Relaxed surfaces of Ta5Ru6Sn (P2/m)

Miller indices refer to the conventional cell with roughly a = 4.6 Å, b = 6.1 Å, c = 7.1 Å, beta = 103.7°. A slab's termination, or an adsorbate's site, needn't be the most stable one. Unless it was free, the lattice is the bulk crystal's, which may come from another functional.

A (001) slab (12 Ru, 2 Sn and 10 Ta atoms), relaxed in r2SCAN with the first 8 atoms held:
24
Lattice="4.5302 0 0 0 6.1005 0 0 0 26.4121" pbc="T T F"
Ta 2.85 0 12.103
Ru 0.585 1.497 12.103
Sn 2.85 3.05 12.103
Ru 0.585 4.604 12.103
Ru 2.897 1.511 14.309
Ru 2.897 4.59 14.309
Ta 0.677 3.05 14.447
Ta 0.671 0 14.453
Ta 2.831 0 7.526
Ta 2.834 3.05 7.522
Ru 0.567 1.53 7.777
Ru 0.567 4.571 7.777
Ta 0.567 0 9.8
Ru 2.828 1.513 9.813
Ta 0.567 3.05 9.813
Ru 2.828 4.588 9.813
Ta 3.291 0 16.665
Ru 1.072 1.52 16.738
Ta 3.266 3.05 16.668
Ru 1.072 4.58 16.738
Ru 3.367 1.527 18.72
Ru 3.367 4.574 18.72
Ta 1.063 0 18.888
Sn 1.096 3.05 19.297

A (001) slab with H added as an adsorbate (1 H, 24 Ru, 4 Sn and 20 Ta atoms), relaxed in r2SCAN with the first 32 atoms held:
49
Lattice="4.5302 6.1005 0 -4.5302 6.1005 0 0 0 26.4121" pbc="T T F"
Sn 1.096 3.05 5.865
Sn 1.096 9.151 5.865
Ta -3.467 6.101 6.274
Ta 1.063 6.101 6.274
Ru -1.163 4.574 6.442
Ru 3.367 4.574 6.442
Ru -1.163 7.627 6.442
Ru 3.367 7.627 6.442
Ru 1.072 1.52 8.424
Ru 1.072 4.58 8.424
Ru 1.072 7.621 8.424
Ru 1.072 10.681 8.424
Ta -1.264 3.05 8.494
Ta -1.239 6.101 8.497
Ta 3.291 6.101 8.497
Ta -1.264 9.151 8.494
Ta 0.677 3.05 10.715
Ta -3.859 6.101 10.709
Ta 0.671 6.101 10.709
Ta 0.677 9.151 10.715
Ru -1.633 4.59 10.853
Ru 2.897 4.59 10.853
Ru -1.633 7.611 10.853
Ru 2.897 7.611 10.853
Ru 0.585 1.497 13.059
Sn -1.68 3.05 13.059
Ru 0.585 4.604 13.059
Ta -1.68 6.101 13.059
Ta 2.85 6.101 13.059
Ru 0.585 7.597 13.059
Sn -1.68 9.151 13.059
Ru 0.585 10.704 13.059
Ta 0.552 3.059 15.343
Ru -1.729 4.59 15.346
Ru 2.805 4.583 15.345
Ta 0.547 9.147 15.347
Ta -3.979 6.092 15.355
Ta 0.545 6.103 15.357
Ru -1.745 7.616 15.353
Ru 2.833 7.614 15.357
Ru 0.396 1.529 17.414
Ru 0.529 4.572 17.38
Ru 0.554 7.629 17.382
Ru 0.529 10.67 17.382
Ta -1.75 3.069 17.647
Ta -1.708 6.088 17.631
Ta 2.779 6.08 17.64
Ta -1.704 9.16 17.635
H -2.769 7.624 18.605

A (001) slab with H added as an adsorbate (1 H, 24 Ru, 4 Sn and 20 Ta atoms), relaxed in r2SCAN with the first 32 atoms held:
49
Lattice="4.5302 6.1005 0 -4.5302 6.1005 0 0 0 26.4121" pbc="T T F"
Ta -1.696 3.05 6.272
Ta -1.699 6.101 6.276
Ta 2.831 6.101 6.276
Ta -1.696 9.151 6.272
Ru 0.567 1.53 6.527
Ru 0.567 4.571 6.527
Ru 0.567 7.63 6.527
Ru 0.567 10.672 6.527
Ta -3.963 6.101 8.55
Ta 0.567 6.101 8.55
Ta 0.567 3.05 8.563
Ru -1.702 4.588 8.563
Ru 2.828 4.588 8.563
Ru -1.702 7.613 8.563
Ru 2.828 7.613 8.563
Ta 0.567 9.151 8.563
Ru 0.585 1.497 10.853
Sn -1.68 3.05 10.853
Ru 0.585 4.604 10.853
Ta -1.68 6.101 10.853
Ta 2.85 6.101 10.853
Ru 0.585 7.597 10.853
Sn -1.68 9.151 10.853
Ru 0.585 10.704 10.853
Ru -1.633 4.59 13.059
Ru 2.897 4.59 13.059
Ru -1.633 7.611 13.059
Ru 2.897 7.611 13.059
Ta 0.677 3.05 13.197
Ta -3.859 6.101 13.203
Ta 0.671 6.101 13.203
Ta 0.677 9.151 13.197
Ta -1.261 3.042 15.421
Ta -1.246 6.112 15.405
Ta 3.281 6.109 15.394
Ta -1.257 9.18 15.419
Ru 1.08 1.531 15.495
Ru 1.046 4.589 15.488
Ru 1.047 7.634 15.49
Ru 1.081 10.695 15.499
Ru -1.167 4.619 17.505
Ru 3.344 4.586 17.474
Ru -1.168 7.599 17.506
Ru 3.345 7.631 17.473
Ta -3.507 6.107 17.643
Ta 1.085 6.108 17.653
Sn 1.078 3.058 18.027
Sn 1.078 9.156 18.028
H -1.692 6.106 18.605

A (001) slab with H added as an adsorbate (1 H, 24 Ru, 4 Sn and 20 Ta atoms), relaxed in r2SCAN with the first 32 atoms held:
49
Lattice="4.5302 6.1005 0 -4.5302 6.1005 0 0 0 26.4121" pbc="T T F"
Sn 1.096 3.05 5.865
Sn 1.096 9.151 5.865
Ta -3.467 6.101 6.274
Ta 1.063 6.101 6.274
Ru -1.163 4.574 6.442
Ru 3.367 4.574 6.442
Ru -1.163 7.627 6.442
Ru 3.367 7.627 6.442
Ru 1.072 1.52 8.424
Ru 1.072 4.58 8.424
Ru 1.072 7.621 8.424
Ru 1.072 10.681 8.424
Ta -1.264 3.05 8.494
Ta -1.239 6.101 8.497
Ta 3.291 6.101 8.497
Ta -1.264 9.151 8.494
Ta 0.677 3.05 10.715
Ta -3.859 6.101 10.709
Ta 0.671 6.101 10.709
Ta 0.677 9.151 10.715
Ru -1.633 4.59 10.853
Ru 2.897 4.59 10.853
Ru -1.633 7.611 10.853
Ru 2.897 7.611 10.853
Ru 0.585 1.497 13.059
Sn -1.68 3.05 13.059
Ru 0.585 4.604 13.059
Ta -1.68 6.101 13.059
Ta 2.85 6.101 13.059
Ru 0.585 7.597 13.059
Sn -1.68 9.151 13.059
Ru 0.585 10.704 13.059
Ru -1.701 4.576 15.343
Ru 2.833 4.603 15.331
Ru -1.698 7.598 15.331
Ru 2.83 7.625 15.343
Ta 0.589 3.05 15.358
Ta -3.96 6.102 15.37
Ta 0.57 6.099 15.37
Ta 0.548 9.151 15.357
Ru 0.582 1.524 17.373
Ru 0.582 4.576 17.373
Ru 0.558 7.624 17.373
Ru 0.558 10.677 17.373
Ta -1.696 3.05 17.62
Ta -1.695 6.115 17.622
Ta 2.835 6.086 17.622
Ta -1.695 9.151 17.831
H -1.724 9.151 19.611

A (001) slab with CO added as an adsorbate (1 C, 1 O, 24 Ru, 4 Sn and 20 Ta atoms), relaxed in r2SCAN with the first 32 atoms held:
50
Lattice="4.5302 6.1005 0 -4.5302 6.1005 0 0 0 26.4121" pbc="T T F"
Sn 1.096 3.05 5.865
Sn 1.096 9.151 5.865
Ta -3.467 6.101 6.274
Ta 1.063 6.101 6.274
Ru -1.163 4.574 6.442
Ru 3.367 4.574 6.442
Ru -1.163 7.627 6.442
Ru 3.367 7.627 6.442
Ru 1.072 1.52 8.424
Ru 1.072 4.58 8.424
Ru 1.072 7.621 8.424
Ru 1.072 10.681 8.424
Ta -1.264 3.05 8.494
Ta -1.239 6.101 8.497
Ta 3.291 6.101 8.497
Ta -1.264 9.151 8.494
Ta 0.677 3.05 10.715
Ta -3.859 6.101 10.709
Ta 0.671 6.101 10.709
Ta 0.677 9.151 10.715
Ru -1.633 4.59 10.853
Ru 2.897 4.59 10.853
Ru -1.633 7.611 10.853
Ru 2.897 7.611 10.853
Ru 0.585 1.497 13.059
Sn -1.68 3.05 13.059
Ru 0.585 4.604 13.059
Ta -1.68 6.101 13.059
Ta 2.85 6.101 13.059
Ru 0.585 7.597 13.059
Sn -1.68 9.151 13.059
Ru 0.585 10.704 13.059
Ru -1.701 4.569 15.324
Ru 2.826 4.618 15.309
Ru 2.838 7.61 15.328
Ta 0.546 9.162 15.345
Ta 0.582 3.052 15.352
Ta -3.931 6.105 15.395
Ta 0.544 6.096 15.362
Ru -1.702 7.619 15.356
Ru 0.647 7.631 17.341
Ru 0.397 1.564 17.399
Ru 0.553 4.58 17.363
Ru 0.566 10.663 17.368
Ta -1.72 3.088 17.597
Ta 2.822 6.065 17.598
Ta -1.722 9.097 17.733
Ta -1.699 6.119 17.809
C -2.413 7.749 19.033
O -2.303 6.645 19.7

A (001) slab with CO added as an adsorbate (1 C, 1 O, 24 Ru, 4 Sn and 20 Ta atoms), relaxed in r2SCAN with the first 32 atoms held:
50
Lattice="4.5302 6.1005 0 -4.5302 6.1005 0 0 0 26.4121" pbc="T T F"
Ta -1.696 3.05 6.272
Ta -1.699 6.101 6.276
Ta 2.831 6.101 6.276
Ta -1.696 9.151 6.272
Ru 0.567 1.53 6.527
Ru 0.567 4.571 6.527
Ru 0.567 7.63 6.527
Ru 0.567 10.672 6.527
Ta -3.963 6.101 8.55
Ta 0.567 6.101 8.55
Ta 0.567 3.05 8.563
Ru -1.702 4.588 8.563
Ru 2.828 4.588 8.563
Ru -1.702 7.613 8.563
Ru 2.828 7.613 8.563
Ta 0.567 9.151 8.563
Ru 0.585 1.497 10.853
Sn -1.68 3.05 10.853
Ru 0.585 4.604 10.853
Ta -1.68 6.101 10.853
Ta 2.85 6.101 10.853
Ru 0.585 7.597 10.853
Sn -1.68 9.151 10.853
Ru 0.585 10.704 10.853
Ru -1.633 4.59 13.059
Ru 2.897 4.59 13.059
Ru -1.633 7.611 13.059
Ru 2.897 7.611 13.059
Ta 0.677 3.05 13.197
Ta -3.859 6.101 13.203
Ta 0.671 6.101 13.203
Ta 0.677 9.151 13.197
Ta -1.226 3.021 15.41
Ta -1.229 6.108 15.392
Ta 3.31 6.103 15.393
Ta -1.251 9.165 15.408
Ru 1.094 1.521 15.505
Ru -3.386 4.58 15.52
Ru 1.044 4.588 15.527
Ru 1.074 7.63 15.486
Ru 3.385 4.584 17.473
Ru -1.15 7.643 17.468
Ru 3.374 7.632 17.489
Ta -3.486 6.134 17.637
Ta 1.128 6.13 17.637
Ru -1.136 4.681 17.692
Sn 1.123 3.053 18.019
Sn 1.099 9.146 17.992
C -1.275 5.3 19.47
O -1.338 5.627 20.581

A (001) slab (24 Ru, 4 Sn and 20 Ta atoms), relaxed in HSE06+D4 with the first 32 atoms held:
48
Lattice="4.5302 6.1005 0 -4.5302 6.1005 0 0 0 26.4121" pbc="T T F"
Sn 1.096 3.05 5.865
Sn 1.096 9.151 5.865
Ta -3.467 6.101 6.274
Ta 1.063 6.101 6.274
Ru -1.163 4.574 6.442
Ru 3.367 4.574 6.442
Ru -1.163 7.627 6.442
Ru 3.367 7.627 6.442
Ru 1.072 1.52 8.424
Ru 1.072 4.58 8.424
Ru 1.072 7.621 8.424
Ru 1.072 10.681 8.424
Ta -1.264 3.05 8.494
Ta -1.239 6.101 8.497
Ta 3.291 6.101 8.497
Ta -1.264 9.151 8.494
Ta 0.677 3.05 10.715
Ta -3.859 6.101 10.709
Ta 0.671 6.101 10.709
Ta 0.677 9.151 10.715
Ru -1.633 4.59 10.853
Ru 2.897 4.59 10.853
Ru -1.633 7.611 10.853
Ru 2.897 7.611 10.853
Ru 0.585 1.497 13.059
Sn -1.68 3.05 13.059
Ru 0.585 4.604 13.059
Ta -1.68 6.101 13.059
Ta 2.85 6.101 13.059
Ru 0.585 7.597 13.059
Sn -1.68 9.151 13.059
Ru 0.585 10.704 13.059
Ta 0.575 3.05 15.327
Ru -1.693 4.592 15.3
Ru 2.837 4.592 15.3
Ta -3.955 6.101 15.347
Ta 0.576 6.101 15.347
Ru -1.693 7.609 15.3
Ru 2.837 7.609 15.3
Ta 0.575 9.151 15.327
Ru 0.575 1.531 17.312
Ru 0.575 4.569 17.312
Ru 0.575 7.632 17.312
Ru 0.575 10.67 17.312
Ta -1.688 3.05 17.604
Ta -1.689 6.101 17.596
Ta 2.841 6.101 17.596
Ta -1.688 9.151 17.604

A (001) slab with H added as an adsorbate (1 H, 24 Ru, 4 Sn and 20 Ta atoms), relaxed in HSE06+D4 with the first 32 atoms held:
49
Lattice="4.5302 6.1005 0 -4.5302 6.1005 0 0 0 26.4121" pbc="T T F"
Sn 1.096 3.05 5.865
Sn 1.096 9.151 5.865
Ta -3.467 6.101 6.274
Ta 1.063 6.101 6.274
Ru -1.163 4.574 6.442
Ru 3.367 4.574 6.442
Ru -1.163 7.627 6.442
Ru 3.367 7.627 6.442
Ru 1.072 1.52 8.424
Ru 1.072 4.58 8.424
Ru 1.072 7.621 8.424
Ru 1.072 10.681 8.424
Ta -1.264 3.05 8.494
Ta -1.239 6.101 8.497
Ta 3.291 6.101 8.497
Ta -1.264 9.151 8.494
Ta 0.677 3.05 10.715
Ta -3.859 6.101 10.709
Ta 0.671 6.101 10.709
Ta 0.677 9.151 10.715
Ru -1.633 4.59 10.853
Ru 2.897 4.59 10.853
Ru -1.633 7.611 10.853
Ru 2.897 7.611 10.853
Ru 0.585 1.497 13.059
Sn -1.68 3.05 13.059
Ru 0.585 4.604 13.059
Ta -1.68 6.101 13.059
Ta 2.85 6.101 13.059
Ru 0.585 7.597 13.059
Sn -1.68 9.151 13.059
Ru 0.585 10.704 13.059
Ta 0.563 3.059 15.303
Ru -1.718 4.593 15.309
Ru 2.815 4.582 15.308
Ta -3.968 6.091 15.322
Ta 0.559 6.104 15.327
Ru -1.733 7.613 15.312
Ru 2.843 7.611 15.317
Ta 0.56 9.146 15.312
Ru 0.427 1.531 17.337
Ru 0.539 4.57 17.307
Ru 0.561 7.63 17.311
Ru 0.541 10.669 17.309
Ta -1.736 3.056 17.603
Ta -1.689 6.073 17.582
Ta 2.795 6.09 17.595
Ta -1.686 9.174 17.588
H -2.769 7.62 18.542

A (001) slab with CO added as an adsorbate (1 C, 1 O, 24 Ru, 4 Sn and 20 Ta atoms), relaxed in HSE06+D4 with the first 32 atoms held:
50
Lattice="4.5302 6.1005 0 -4.5302 6.1005 0 0 0 26.4121" pbc="T T F"
Sn 1.096 3.05 5.865
Sn 1.096 9.151 5.865
Ta -3.467 6.101 6.274
Ta 1.063 6.101 6.274
Ru -1.163 4.574 6.442
Ru 3.367 4.574 6.442
Ru -1.163 7.627 6.442
Ru 3.367 7.627 6.442
Ru 1.072 1.52 8.424
Ru 1.072 4.58 8.424
Ru 1.072 7.621 8.424
Ru 1.072 10.681 8.424
Ta -1.264 3.05 8.494
Ta -1.239 6.101 8.497
Ta 3.291 6.101 8.497
Ta -1.264 9.151 8.494
Ta 0.677 3.05 10.715
Ta -3.859 6.101 10.709
Ta 0.671 6.101 10.709
Ta 0.677 9.151 10.715
Ru -1.633 4.59 10.853
Ru 2.897 4.59 10.853
Ru -1.633 7.611 10.853
Ru 2.897 7.611 10.853
Ru 0.585 1.497 13.059
Sn -1.68 3.05 13.059
Ru 0.585 4.604 13.059
Ta -1.68 6.101 13.059
Ta 2.85 6.101 13.059
Ru 0.585 7.597 13.059
Sn -1.68 9.151 13.059
Ru 0.585 10.704 13.059
Ta 0.588 3.05 15.32
Ru -1.695 4.57 15.281
Ru 2.83 4.621 15.268
Ta 0.547 6.093 15.344
Ru -1.695 7.614 15.301
Ru 2.843 7.605 15.288
Ta 0.55 9.161 15.319
Ta -3.924 6.103 15.373
Ru 0.41 1.563 17.328
Ru 0.557 4.571 17.297
Ru 0.661 7.63 17.272
Ru 0.578 10.66 17.3
Ta -1.706 3.083 17.559
Ta 2.833 6.066 17.557
Ta -1.716 9.096 17.688
Ta -1.698 6.113 17.775
C -2.397 7.747 18.962
O -2.276 6.65 19.641

A (001) slab with O added as an adsorbate (1 O, 24 Ru, 4 Sn and 20 Ta atoms), relaxed in r2SCAN with the first 32 atoms held:
49
Lattice="4.5302 6.1005 0 -4.5302 6.1005 0 0 0 26.4121" pbc="T T F"
Sn 1.096 3.05 5.865
Sn 1.096 9.151 5.865
Ta -3.467 6.101 6.274
Ta 1.063 6.101 6.274
Ru -1.163 4.574 6.442
Ru 3.367 4.574 6.442
Ru -1.163 7.627 6.442
Ru 3.367 7.627 6.442
Ru 1.072 1.52 8.424
Ru 1.072 4.58 8.424
Ru 1.072 7.621 8.424
Ru 1.072 10.681 8.424
Ta -1.264 3.05 8.494
Ta -1.239 6.101 8.497
Ta 3.291 6.101 8.497
Ta -1.264 9.151 8.494
Ta 0.677 3.05 10.715
Ta -3.859 6.101 10.709
Ta 0.671 6.101 10.709
Ta 0.677 9.151 10.715
Ru -1.633 4.59 10.853
Ru 2.897 4.59 10.853
Ru -1.633 7.611 10.853
Ru 2.897 7.611 10.853
Ru 0.585 1.497 13.059
Sn -1.68 3.05 13.059
Ru 0.585 4.604 13.059
Ta -1.68 6.101 13.059
Ta 2.85 6.101 13.059
Ru 0.585 7.597 13.059
Sn -1.68 9.151 13.059
Ru 0.585 10.704 13.059
Ru -1.707 4.581 15.348
Ru 2.831 4.593 15.346
Ta 0.555 6.099 15.347
Ru 2.849 7.614 15.339
Ta 0.559 9.155 15.335
Ta 0.576 3.054 15.351
Ta -3.955 6.1 15.368
Ru -1.712 7.614 15.366
Ru 0.611 7.63 17.35
Ru 0.352 1.531 17.406
Ru 0.561 4.585 17.364
Ru 0.563 10.661 17.368
Ta -1.732 3.082 17.625
Ta 2.801 6.076 17.62
Ta -1.692 6.139 17.698
Ta -1.703 9.124 17.7
O -2.499 7.634 18.736

A (001) slab with O added as an adsorbate (1 O, 24 Ru, 4 Sn and 20 Ta atoms), relaxed in r2SCAN with the first 32 atoms held:
49
Lattice="4.5302 6.1005 0 -4.5302 6.1005 0 0 0 26.4121" pbc="T T F"
Sn 1.096 3.05 5.865
Sn 1.096 9.151 5.865
Ta -3.467 6.101 6.274
Ta 1.063 6.101 6.274
Ru -1.163 4.574 6.442
Ru 3.367 4.574 6.442
Ru -1.163 7.627 6.442
Ru 3.367 7.627 6.442
Ru 1.072 1.52 8.424
Ru 1.072 4.58 8.424
Ru 1.072 7.621 8.424
Ru 1.072 10.681 8.424
Ta -1.264 3.05 8.494
Ta -1.239 6.101 8.497
Ta 3.291 6.101 8.497
Ta -1.264 9.151 8.494
Ta 0.677 3.05 10.715
Ta -3.859 6.101 10.709
Ta 0.671 6.101 10.709
Ta 0.677 9.151 10.715
Ru -1.633 4.59 10.853
Ru 2.897 4.59 10.853
Ru -1.633 7.611 10.853
Ru 2.897 7.611 10.853
Ru 0.585 1.497 13.059
Sn -1.68 3.05 13.059
Ru 0.585 4.604 13.059
Ta -1.68 6.101 13.059
Ta 2.85 6.101 13.059
Ru 0.585 7.597 13.059
Sn -1.68 9.151 13.059
Ru 0.585 10.704 13.059
Ta 0.544 3.059 15.339
Ru -1.709 4.596 15.338
Ru 2.82 4.579 15.338
Ru -1.709 7.612 15.326
Ta 0.575 9.161 15.338
Ta -3.988 6.1 15.351
Ta 0.577 6.098 15.351
Ru 2.817 7.621 15.428
Ru 0.732 1.537 17.344
Ru 0.374 7.637 17.341
Ru 0.558 4.579 17.367
Ru 0.551 10.678 17.367
Ta -1.711 6.068 17.606
Ta -1.709 9.198 17.612
Ta -1.709 3.043 17.748
Ta 2.822 6.129 17.743
O 2.815 7.639 18.956

A (001) slab with O added as an adsorbate (1 O, 24 Ru, 4 Sn and 20 Ta atoms), relaxed in HSE06+D4 with the first 32 atoms held:
49
Lattice="4.5302 6.1005 0 -4.5302 6.1005 0 0 0 26.4121" pbc="T T F"
Sn 1.096 3.05 5.865
Sn 1.096 9.151 5.865
Ta -3.467 6.101 6.274
Ta 1.063 6.101 6.274
Ru -1.163 4.574 6.442
Ru 3.367 4.574 6.442
Ru -1.163 7.627 6.442
Ru 3.367 7.627 6.442
Ru 1.072 1.52 8.424
Ru 1.072 4.58 8.424
Ru 1.072 7.621 8.424
Ru 1.072 10.681 8.424
Ta -1.264 3.05 8.494
Ta -1.239 6.101 8.497
Ta 3.291 6.101 8.497
Ta -1.264 9.151 8.494
Ta 0.677 3.05 10.715
Ta -3.859 6.101 10.709
Ta 0.671 6.101 10.709
Ta 0.677 9.151 10.715
Ru -1.633 4.59 10.853
Ru 2.897 4.59 10.853
Ru -1.633 7.611 10.853
Ru 2.897 7.611 10.853
Ru 0.585 1.497 13.059
Sn -1.68 3.05 13.059
Ru 0.585 4.604 13.059
Ta -1.68 6.101 13.059
Ta 2.85 6.101 13.059
Ru 0.585 7.597 13.059
Sn -1.68 9.151 13.059
Ru 0.585 10.704 13.059
Ta 0.584 3.056 15.319
Ru -1.694 4.584 15.305
Ru 2.842 4.595 15.303
Ta -3.945 6.097 15.344
Ta 0.565 6.101 15.327
Ru -1.701 7.61 15.317
Ru 2.863 7.611 15.298
Ta 0.568 9.153 15.308
Ru 0.377 1.533 17.335
Ru 0.577 4.582 17.296
Ru 0.624 7.63 17.281
Ru 0.578 10.658 17.3
Ta -1.724 3.081 17.583
Ta 2.813 6.078 17.576
Ta -1.684 6.137 17.653
Ta -1.697 9.126 17.659
O -2.491 7.633 18.668
